Relaxed crystal structures

Zn2PtO4 (Cmmm), relaxed in r2SCAN:
{"group": "Cmmm", "cell": {"a": 5.995, "b": 8.663, "c": 3.065}, "sites": [["Pt", "2a", 0, 0, 0], ["Zn", "4f", 0.25, 0.25, 0.5], ["O", "4h", 0.2189, 0, 0.5], ["O", "4i", 0, 0.2329, 0]]}
